Relaxed surfaces of Sc4In2O9 (P-3c1)

Miller indices refer to the conventional cell with roughly a = 5.4 Å, c = 14.4 Å. A slab's termination, or an adsorbate's site, needn't be the most stable one. Unless it was free, the lattice is the bulk crystal's, which may come from another functional.

A (01-12) slab (12 In, 54 O and 24 Sc atoms), relaxed in r2SCAN:
90
Lattice="5.3808 0 0 0 17.159 0 0 0 25.1276" pbc="T T F"
O 1.817 4.887 7.524
O 0.803 7.768 7.54
O 0.873 13.467 7.524
O 1.887 16.348 7.54
O 0.869 2.047 7.601
O 1.822 10.626 7.601
Sc 2.54 1.072 7.901
Sc 0.153 3.924 7.919
In 2.594 6.812 7.892
Sc 0.15 9.651 7.901
Sc 2.537 12.503 7.919
In 0.096 15.391 7.892
O 3.797 2.657 8.534
O 4.274 11.236 8.534
O 4.327 5.565 8.551
O 3.786 8.434 8.575
O 3.745 14.145 8.551
O 4.285 17.013 8.575
Sc 5.334 1.42 9.422
Sc 5.367 7.13 9.417
Sc 2.737 9.999 9.422
Sc 2.704 15.71 9.417
In 2.731 4.245 9.456
In 5.341 12.824 9.456
O 1.868 0.64 9.792
O 0.823 9.219 9.792
O 0.738 3.499 9.852
O 1.843 6.354 9.912
O 1.952 12.079 9.852
O 0.847 14.933 9.912
O 4.54 7.327 11.337
O 3.531 15.906 11.337
O 4.617 1.634 11.362
O 3.525 4.481 11.416
O 3.454 10.213 11.362
O 4.546 13.061 11.416
In 2.698 0.802 11.739
In 5.374 9.382 11.739
Sc 0.002 3.641 11.754
Sc 2.688 6.5 11.755
Sc 2.689 12.221 11.754
Sc 0.003 15.079 11.755
O 1.587 2.406 12.574
O 1.104 5.187 12.554
O 1.64 8.086 12.564
O 1.104 10.986 12.574
O 1.587 13.766 12.554
O 1.051 16.666 12.564
Sc 0.003 1.093 13.373
Sc 2.689 3.952 13.373
In 5.374 6.791 13.389
Sc 2.688 9.673 13.373
Sc 0.002 12.531 13.373
In 2.698 15.37 13.389
O 4.546 3.112 13.711
O 3.525 11.691 13.711
O 3.531 0.266 13.79
O 3.454 5.959 13.766
O 4.54 8.846 13.79
O 4.617 14.539 13.766
O 0.847 1.239 15.215
O 1.843 9.819 15.215
O 1.952 4.094 15.276
O 0.823 6.953 15.336
O 0.738 12.673 15.276
O 1.868 15.533 15.336
Sc 2.704 0.463 15.71
In 5.341 3.348 15.671
Sc 2.737 6.173 15.706
Sc 5.367 9.042 15.71
In 2.731 11.928 15.671
Sc 5.334 14.753 15.706
O 3.745 2.028 16.577
O 4.274 4.936 16.594
O 3.786 7.739 16.553
O 4.327 10.607 16.577
O 3.797 13.516 16.594
O 4.285 16.318 16.553
In 0.096 0.781 17.235
Sc 2.537 3.669 17.208
Sc 0.15 6.521 17.227
In 2.594 9.361 17.235
Sc 0.153 12.249 17.208
Sc 2.54 15.101 17.227
O 1.822 5.546 17.527
O 0.869 14.126 17.527
O 0.873 2.706 17.604
O 0.803 8.404 17.588
O 1.817 11.285 17.604
O 1.887 16.984 17.588

A (0001) slab (4 In, 18 O and 8 Sc atoms), relaxed in r2SCAN with the first 10 atoms held:
30
Lattice="5.3808 0 0 -2.6904 4.6599 0 0 0 28.6475" pbc="T T F"
Sc 2.69 1.553 12.217
O 1.652 0 13.106
O -0.826 1.431 13.106
O 1.864 3.229 13.106
Sc 0 3.107 13.994
In 0 0 14.654
O 0.83 1.755 15.523
O -1.586 3.064 15.523
O 0.756 4.501 15.523
Sc 2.69 1.553 16.389
In 0 0 8.1
O -0.91 1.744 8.308
O 1.635 3 8.308
O -0.725 4.576 8.308
Sc 2.69 1.553 9.224
Sc 0 3.107 9.642
O 3.469 0.135 10.667
O 1.073 1.588 10.667
O 3.529 2.937 10.667
In 0 0 11.584
Sc 0 3.107 17.013
O 1.911 0.136 17.909
O 4.308 1.587 17.909
O 1.853 2.937 17.909
In 0 0 18.944
Sc 2.69 1.553 19.363
O 3.658 0.042 20.314
O 0.898 1.471 20.314
O 3.516 3.146 20.314
Sc 0 3.107 20.724

A (01-13) slab (16 In, 72 O and 32 Sc atoms), relaxed in r2SCAN:
120
Lattice="5.3808 0 0 -2.6904 20.075 0 0 0 28.7612" pbc="T T F"
O 4.398 1.876 7.36
In 0.004 3.599 7.624
O 1.013 5.312 7.801
Sc 2.842 0.86 8.129
O 0.902 19.074 8.156
O -0.371 8.857 8.317
O 1.661 2.583 8.482
Sc -0.066 7.029 8.576
Sc 2.551 18.102 8.65
O 1.863 16.227 8.67
O -1.574 19.842 8.925
O 3.515 6.217 8.986
Sc 2.587 4.43 9.118
O 0.887 13.382 9.231
In 0.086 15.317 9.207
O -1.094 17.08 9.531
In 0.047 1.43 9.64
O 4.471 3.584 9.586
Sc 2.546 12.456 9.765
O 1.818 10.594 9.879
Sc 0.034 9.704 10.028
O 3.446 0.826 10.083
O -1.637 14.25 10.085
Sc -0.032 18.746 10.075
O 0.779 7.572 10.335
O -1.117 11.397 10.621
Sc 2.697 15.919 10.641
O 1.879 18.103 10.581
In 2.723 6.981 10.816
O 1.796 4.815 10.862
In -0.034 13.094 11.232
O 3.831 8.675 11.305
O 0.842 15.304 11.274
Sc -0.068 4.116 11.424
O 0.821 2.076 11.469
Sc 2.688 10.337 11.743
O 1.958 12.472 11.774
O 4.31 5.829 11.906
O -0.762 19.35 11.914
Sc 2.687 1.305 11.953
O 0.855 9.554 12.287
O 3.772 2.992 12.443
Sc 0.014 7.611 12.355
O -1.86 16.505 12.475
In 2.701 18.579 12.48
O 1.863 6.814 12.925
O 4.277 0.264 12.987
In 2.668 4.741 12.978
O -0.829 13.728 13.11
Sc -0.009 15.763 13.063
O 0.746 3.979 13.442
Sc -0.003 1.92 13.496
O 1.045 17.498 13.536
O 3.456 10.931 13.632
Sc 2.693 12.97 13.605
O 1.857 1.17 13.926
Sc 0.006 19.185 14.035
In 0.003 10.201 14.117
O 1.585 14.645 14.099
O -0.84 8.082 14.205
In 2.687 16.364 14.644
O -1.851 18.483 14.556
Sc 2.684 7.38 14.726
O 1.106 11.92 14.662
O 3.524 5.32 14.835
O -0.766 15.634 15.129
O 1.645 9.067 15.225
Sc -0.003 13.595 15.156
O 4.635 2.511 15.319
Sc 0.003 4.57 15.265
Sc 2.699 10.802 15.698
O 3.52 12.837 15.651
In 2.713 1.749 15.783
O 1.103 6.226 15.774
O 0.827 19.751 15.837
O 1.609 3.498 16.318
In -0.011 7.986 16.281
O -0.831 10.06 16.286
Sc 2.677 18.954 16.406
O 1.836 17.011 16.474
Sc 2.694 5.185 16.808
O 3.452 7.215 16.847
O 1.071 0.661 16.855
O 0.732 14.093 16.987
Sc 0.002 16.228 17.018
Sc 0.068 2.374 17.337
O 4.559 4.414 17.292
O 1.849 11.261 17.487
In 2.725 13.471 17.529
O -1.141 17.89 17.456
O 3.585 1.675 17.899
In -0.033 19.584 17.945
Sc -0.007 10.646 18.12
O -1.574 15.168 18.141
O 0.812 8.462 18.18
O 1.912 18.993 18.426
O 1.934 5.664 18.678
Sc 2.723 7.819 18.687
O -1.053 12.316 18.676
Sc 2.657 16.861 18.733
O 0.873 15.971 18.883
Sc 0.144 14.109 18.996
In -0.047 5.06 19.121
O 0.91 2.906 19.175
O 3.784 9.485 19.231
O 1.803 13.183 19.53
Sc 2.794 2.06 19.643
In 2.604 11.248 19.554
O 1.865 0.273 19.775
O 4.265 6.723 19.836
Sc 0.14 8.463 20.112
O 0.827 10.338 20.091
Sc 2.756 19.536 20.185
O 3.72 3.907 20.28
O -2.32 17.708 20.444
Sc 2.539 5.63 20.633
O 1.789 7.491 20.605
O 4.367 1.178 20.961
In -0.004 2.891 21.137
O 0.983 4.614 21.401

A (11-26) slab (24 In, 108 O and 48 Sc atoms), relaxed in r2SCAN:
180
Lattice="9.3198 0 0 0 21.6368 0 0 0 26.7488" pbc="T T F"
O 1.517 3.157 7.605
O 4.518 17.499 7.569
O 2.842 19.943 8.518
O 8.986 12.095 8.567
O 5.883 12.589 8.617
Sc 6.094 17.543 8.602
Sc 3.042 3.206 8.69
O 9.119 5.464 8.661
O 6.157 5.751 8.716
O 0.101 8.15 8.748
In 4.702 20.956 8.745
Sc 1.523 6.485 8.793
O 6.268 8.612 8.818
Sc 7.723 13.658 8.774
O 6.227 19.563 8.781
O 3.148 5.331 8.857
In 9.312 10.126 8.879
Sc 3.202 17.841 8.91
In 0.065 3.347 9.025
O 6.461 15.428 9.015
O 3.063 15.51 9.015
O 0.036 1.05 9.105
O 3.296 1.109 9.123
Sc 7.733 6.913 9.083
In 4.68 7.183 9.203
O 2.843 8.097 9.188
In 4.711 14.334 9.207
Sc 1.699 21.588 9.204
O 6.039 0.859 9.307
O 9.077 15.076 9.301
Sc 6.102 10.56 9.379
Sc 1.487 15.375 10.243
O 4.789 17.815 10.222
O 7.606 17.768 10.248
Sc 7.754 0.963 10.305
O 4.537 3.476 10.327
O 1.511 17.563 10.259
O 7.742 3.16 10.369
O 1.797 3.407 10.397
Sc 6.239 4.591 10.407
O 1.455 10.548 10.352
O 7.846 10.508 10.439
O 4.599 10.507 10.552
In 9.304 18.955 10.562
Sc 3.082 11.748 10.747
O 7.606 13.514 10.831
Sc 7.772 15.796 10.805
In 4.702 1.446 10.919
O 1.563 6.421 10.863
Sc 6.215 19.441 10.893
O 4.626 20.754 10.949
Sc 3.137 5.004 11.017
O 7.569 6.281 11.004
Sc 1.873 8.538 10.978
In 9.279 12.242 10.989
O 1.728 13.378 10.974
O 1.405 20.612 10.958
O 7.937 20.594 11.002
O 4.797 6.17 11.105
O 4.415 13.378 11.074
O 0.128 15.82 11.971
O 2.901 15.801 11.976
O 9.174 1.445 12.082
O 6.436 1.369 12.165
Sc 1.554 2.576 12.247
O 6.174 15.53 12.169
In 4.644 17.013 12.17
O 3.069 1.173 12.283
In 9.278 6.19 12.255
O 0.116 8.429 12.25
O 6.233 8.62 12.292
Sc 6.151 13.355 12.272
Sc 3.086 20.606 12.256
O 3.201 8.647 12.36
Sc 7.864 9.718 12.363
O 6.303 4.403 12.591
Sc 6.151 6.677 12.631
Sc 1.57 17.369 12.578
Sc 7.782 2.961 12.687
In 4.759 10.072 12.733
O 3.115 11.615 12.726
Sc 3.048 13.931 12.679
O 0.035 18.782 12.696
In 9.242 21.085 12.748
O 0.177 4.156 12.842
O 3.208 18.616 12.767
O 6.101 18.584 12.805
O 2.944 4.17 12.872
O 6.434 11.423 12.89
O 9.233 11.371 12.907
O 4.747 13.838 13.841
O 7.879 6.624 13.944
O 7.546 13.786 13.859
O 1.715 21.039 13.877
O 4.483 21.053 13.907
In 4.737 4.124 14.001
O 1.451 6.593 13.982
O 1.545 13.594 14.023
In 9.221 15.137 14.015
Sc 6.197 0.611 14.062
O 4.625 6.426 14.052
Sc 1.612 11.278 14.07
Sc 7.829 18.531 14.117
Sc 3.09 7.84 14.171
O 7.677 20.806 14.158
Sc 6.116 15.49 14.386
O 1.459 16.562 14.389
Sc 3.106 0.996 14.502
O 1.591 2.399 14.466
Sc 1.574 4.603 14.492
Sc 7.828 11.854 14.477
O 7.747 16.588 14.457
O 4.544 16.78 14.498
In 4.701 19.019 14.494
O 7.543 2.203 14.584
In 0.016 8.196 14.579
O 7.806 9.678 14.58
O 4.806 2.127 14.667
O 1.759 9.408 14.773
O 4.531 9.388 14.778
O 9.183 19.039 15.644
O 6.043 4.614 15.747
O 0.245 11.831 15.675
O 6.41 18.927 15.745
Sc 1.523 20.204 15.732
In 9.278 2.126 15.83
O 0.034 4.455 15.8
O 3.254 4.596 15.791
O 2.932 11.831 15.775
In 4.7 12.967 15.759
Sc 2.787 16.671 15.771
Sc 7.765 5.768 15.856
Sc 6.207 9.413 15.943
O 6.373 11.695 15.918
O 3.097 18.788 15.886
Sc 1.578 13.461 16.002
In 4.676 6.254 16.187
O 0.061 14.702 16.197
O 6.134 14.701 16.31
Sc 7.741 20.618 16.342
O 0.123 0.096 16.422
O 2.863 0.165 16.352
O 6.238 0.412 16.38
Sc 6.226 2.609 16.444
O 3.205 14.66 16.397
O 6.374 7.44 16.5
O 9.19 7.393 16.527
O 3.149 7.646 16.49
Sc 3.173 9.833 16.506
O 7.941 2.713 17.442
O 4.902 10.133 17.448
Sc 7.878 14.649 17.37
Sc 2.961 3.621 17.545
In 9.269 10.875 17.541
In 9.299 18.025 17.546
O 1.364 2.463 17.626
O 4.624 2.522 17.644
O 1.817 17.112 17.56
In 4.595 0.225 17.724
O 1.597 9.699 17.734
O 7.519 9.781 17.734
Sc 6.246 18.295 17.666
Sc 1.458 7.368 17.839
In 4.668 15.082 17.87
O 7.712 16.597 17.931
O 1.512 19.877 17.892
In 9.278 4.253 18.004
O 7.753 5.646 17.968
Sc 6.256 11.551 17.974
O 4.559 17.058 18.001
Sc 3.137 18.723 17.956
O 7.823 19.458 18.033
Sc 1.618 0.366 18.059
Sc 7.885 7.665 18.147
O 8.097 12.62 18.132
O 4.861 19.744 18.088
O 1.817 5.265 18.23
O 4.994 13.114 18.181
O 3.143 0.415 19.144
O 0.141 7.709 19.18

A (11-26) slab (24 In, 108 O and 48 Sc atoms), relaxed in r2SCAN:
180
Lattice="9.3198 0 0 0 21.6368 0 0 0 26.632" pbc="T T F"
O 4.522 9.566 7.497
O 6.24 4.488 8.46
Sc 6.075 9.436 8.539
O 2.759 11.996 8.454
O 9.292 19.009 8.493
O 0.104 0.113 8.607
O 9.147 4.105 8.573
O 3.395 4.53 8.556
O 6.424 19.086 8.611
Sc 7.848 5.644 8.693
O 6.222 11.535 8.706
In 4.672 12.877 8.664
O 2.932 18.708 8.75
Sc 1.613 20.224 8.739
In 0.048 2.112 8.794
O 6.363 0.58 8.893
O 6.383 7.344 8.94
Sc 3.199 9.714 8.878
O 3.261 14.734 8.942
Sc 3.253 16.787 8.894
In 4.625 6.109 8.953
O 3.114 7.656 9.045
O 0.079 14.949 8.955
Sc 7.649 20.513 8.95
Sc 6.178 2.671 9.248
O 9.114 7.175 9.236
Sc 1.677 13.579 9.158
In 9.29 17.122 9.233
O 6.01 14.469 9.264
O 2.865 0.07 9.354
In 4.762 0.145 10.211
Sc 1.536 7.317 10.204
O 4.808 9.804 10.185
O 7.593 9.756 10.172
Sc 7.751 14.599 10.226
O 1.434 2.489 10.337
Sc 3.1 3.826 10.267
O 1.54 9.581 10.283
O 1.792 16.928 10.31
O 4.509 17.04 10.341
Sc 6.206 18.3 10.328
O 4.638 2.373 10.447
O 7.872 2.497 10.36
O 7.653 16.768 10.436
In 9.308 10.909 10.484
Sc 7.798 7.75 10.724
O 7.694 5.535 10.783
Sc 6.228 11.381 10.778
O 7.979 12.6 10.84
O 1.5 20.019 10.816
In 0.009 4.188 10.945
O 1.412 12.645 10.916
O 4.603 12.726 10.88
In 4.738 14.964 10.931
O 7.551 19.88 10.934
Sc 1.741 0.583 11.025
O 1.722 5.384 10.956
O 4.516 5.353 11.03
Sc 3.09 18.739 10.97
O 4.789 19.796 11.044
O 0.123 7.83 11.949
O 2.882 7.755 12.01
O 9.181 15.066 12.003
O 6.083 0.556 12.06
In 4.653 8.898 12.088
O 6.472 14.94 12.109
O 0.021 0.396 12.228
O 3.289 0.532 12.205
Sc 6.177 5.357 12.172
O 6.274 7.549 12.177
Sc 3.082 12.514 12.209
O 3.068 14.785 12.232
Sc 1.547 16.191 12.232
In 9.234 19.828 12.227
Sc 7.761 1.733 12.274
Sc 1.561 9.303 12.526
O 3.069 3.597 12.637
Sc 3.082 5.759 12.598
O 0.038 10.789 12.62
Sc 7.744 16.602 12.617
O 6.28 18.035 12.602
In 4.653 2.205 12.714
O 3.225 10.571 12.733
O 6.131 10.558 12.72
In 9.269 13.062 12.657
Sc 6.176 20.253 12.667
O 6.413 3.389 12.785
O 0.164 17.765 12.77
O 2.927 17.802 12.782
O 9.172 3.313 12.853
O 4.807 5.838 13.779
O 7.567 5.762 13.847
O 1.733 12.986 13.85
In 0.007 6.947 13.918
O 4.496 13.023 13.862
O 1.434 20.217 13.899
O 7.848 20.23 13.912
Sc 1.578 3.392 14.034
O 1.591 5.554 13.995
Sc 7.804 10.535 13.965
O 7.7 12.753 14.03
Sc 6.236 14.186 14.015
In 4.71 17.726 13.975
O 4.622 19.999 14.012
Sc 3.099 21.485 14.106
Sc 6.218 7.418 14.358
O 1.37 8.619 14.427
O 4.639 8.755 14.404
In 4.746 10.96 14.405
Sc 3.113 14.597 14.4
O 1.592 16.003 14.4
Sc 1.578 18.274 14.423
In 0.007 0.253 14.544
O 7.706 1.603 14.455
Sc 7.802 3.795 14.459
O 7.508 15.848 14.523
O 1.778 1.396 14.622
O 7.897 8.595 14.572
O 4.798 15.722 14.629
O 4.537 1.322 14.683
O 0.144 3.798 15.602
Sc 2.919 8.568 15.607
O 9.19 10.992 15.588
O 2.938 3.767 15.676
In 4.651 4.964 15.686
O 6.429 10.907 15.698
Sc 1.57 12.049 15.662
In 9.242 15.824 15.701
O 3.248 18.143 15.716
O 6.286 3.617 15.849
O 3.16 10.769 15.816
O 0.057 18.061 15.752
O 6.001 18.188 15.792
Sc 6.182 1.401 15.908
Sc 7.751 19.406 15.854
In 4.672 19.879 16.148
O 0.022 6.778 16.185
O 6.327 14.02 16.196
O 3.226 6.663 16.295
O 6.108 6.654 16.272
Sc 7.774 12.488 16.304
O 0.151 13.748 16.291
O 2.868 13.86 16.322
O 3.12 21.207 16.349
Sc 3.124 1.834 16.428
Sc 1.56 5.325 16.365
In 9.218 9.006 16.421
Sc 6.228 16.189 16.406
O 9.172 20.984 16.447
O 6.386 21.032 16.46
O 1.795 9.081 17.278
O 4.866 1.976 17.396
Sc 7.802 6.48 17.384
In 4.689 13.666 17.399
O 7.969 16.319 17.368
Sc 2.983 17.209 17.474
O 1.546 1.495 17.587
O 7.596 1.807 17.692
In 0.035 3.042 17.679
O 7.617 8.571 17.739
Sc 6.331 10.275 17.682
Sc 1.407 14 17.738
O 4.581 15.839 17.677
O 1.399 16.054 17.69
In 4.612 7.04 17.838
Sc 1.461 21.074 17.754
Sc 6.132 3.508 17.939
Sc 3.047 10.564 17.893
O 1.728 12.08 17.882
O 7.758 19.253 17.926
O 4.556 9.038 18.025
O 7.556 11.702 18.021
In 9.308 17.911 17.968
O 1.265 4.621 18.076
O 4.832 5.047 18.059
O 4.687 11.779 18.139
Sc 7.904 21.352 18.093
O 7.739 4.663 18.172
O 1.901 18.792 18.178
O 0.138 21.222 19.135

A (01-12) slab (20 In, 90 O and 40 Sc atoms), relaxed in r2SCAN with the first 54 atoms held:
150
Lattice="5.3808 0 0 0 17.159 0 0 0 32.9529" pbc="T T F"
Sc 0 1.096 13.386
Sc 2.69 3.951 13.389
In 0 6.786 13.405
Sc 2.69 9.676 13.386
Sc 0 12.53 13.389
In 2.69 15.366 13.405
O 4.551 3.114 13.69
O 3.446 5.971 13.744
O 3.52 11.694 13.69
O 4.625 14.55 13.744
O 3.516 0.284 13.765
O 4.555 8.863 13.765
O 0.826 1.261 15.275
O 1.935 4.153 15.297
O 0.83 7.01 15.35
O 1.864 9.84 15.275
O 0.756 12.733 15.297
O 1.86 15.589 15.35
In 0 3.338 15.636
In 2.69 11.917 15.636
Sc 2.69 0.448 15.655
Sc 2.69 6.173 15.651
Sc 0 9.028 15.655
Sc 0 14.753 15.651
O 3.795 7.721 16.449
O 4.276 16.3 16.449
O 3.729 2.038 16.476
O 4.276 4.934 16.504
O 4.342 10.617 16.476
O 3.795 13.514 16.504
In 0 0.738 17.317
Sc 2.69 3.627 17.298
Sc 0 6.482 17.302
In 2.69 9.317 17.317
Sc 0 12.207 17.298
Sc 2.69 15.061 17.302
O 1.86 5.645 17.603
O 0.83 14.225 17.603
O 0.826 2.815 17.678
O 0.756 8.502 17.656
O 1.864 11.394 17.678
O 1.935 17.081 17.656
O 3.516 3.792 19.188
O 4.625 6.684 19.209
O 4.555 12.371 19.188
O 3.446 15.264 19.209
O 4.551 0.961 19.262
O 3.52 9.541 19.262
In 2.69 5.869 19.548
In 0 14.448 19.548
Sc 2.69 0.125 19.564
Sc 0 2.979 19.567
Sc 0 8.704 19.564
Sc 2.69 11.559 19.567
O 1.819 4.884 7.524
O 0.804 7.765 7.538
O 0.872 13.464 7.524
O 1.886 16.345 7.538
O 0.867 2.044 7.597
O 1.823 10.624 7.597
Sc 2.538 1.069 7.899
Sc 0.155 3.92 7.92
In 2.595 6.809 7.891
Sc 0.152 9.648 7.899
Sc 2.535 12.499 7.92
In 0.095 15.389 7.891
O 3.797 2.653 8.536
O 4.274 11.233 8.536
O 4.328 5.561 8.552
O 3.788 8.431 8.575
O 3.744 14.141 8.552
O 4.284 17.01 8.575
Sc 5.331 1.416 9.422
Sc 5.367 7.128 9.417
Sc 2.741 9.996 9.422
Sc 2.704 15.707 9.417
In 2.731 4.243 9.457
In 5.34 12.823 9.457
O 1.867 0.639 9.789
O 0.824 9.219 9.789
O 0.74 3.494 9.851
O 1.844 6.354 9.911
O 1.95 12.074 9.851
O 0.847 14.933 9.911
O 4.548 7.324 11.338
O 3.523 15.903 11.338
O 4.623 1.626 11.365
O 3.521 4.477 11.418
O 3.448 10.206 11.365
O 4.55 13.057 11.418
In 2.694 0.804 11.732
In 5.378 9.383 11.732
Sc 0 3.641 11.753
Sc 2.692 6.502 11.751
Sc 2.69 12.221 11.753
Sc 5.38 15.081 11.751
O 1.586 2.403 12.596
O 1.103 5.187 12.557
O 1.646 8.091 12.575
O 1.105 10.983 12.596
O 1.587 13.766 12.557
O 1.044 16.671 12.575
O 1.586 1.672 20.357
O 1.044 4.564 20.378
O 1.587 7.468 20.396
O 1.105 10.252 20.357
O 1.646 13.143 20.378
O 1.103 16.048 20.396
Sc 0 0.434 21.2
In 2.694 3.272 21.221
Sc 5.38 6.153 21.202
Sc 2.69 9.013 21.2
In 5.378 11.851 21.221
Sc 2.692 14.733 21.202
O 4.55 8.178 21.535
O 3.521 16.757 21.535
O 4.623 2.449 21.588
O 3.523 5.331 21.615
O 3.448 11.029 21.588
O 4.548 13.911 21.615
O 0.847 6.301 23.042
O 1.844 14.881 23.042
O 0.74 0.581 23.102
O 1.95 9.161 23.102
O 1.867 3.436 23.164
O 0.824 12.016 23.164
Sc 5.331 2.659 23.53
Sc 2.704 5.527 23.536
In 5.34 8.412 23.496
Sc 2.741 11.239 23.53
Sc 5.367 14.107 23.536
In 2.731 16.991 23.496
O 3.797 1.422 24.416
O 4.284 4.224 24.378
O 3.744 7.094 24.401
O 4.274 10.002 24.416
O 3.788 12.804 24.378
O 4.328 15.673 24.401
Sc 0.155 0.156 25.033
Sc 2.535 8.735 25.033
Sc 2.538 3.007 25.054
In 0.095 5.846 25.062
Sc 0.152 11.586 25.054
In 2.595 14.425 25.062
O 0.867 2.031 25.356
O 1.886 4.89 25.415
O 0.872 7.771 25.429
O 1.823 10.61 25.356
O 0.804 13.469 25.415
O 1.819 16.35 25.429
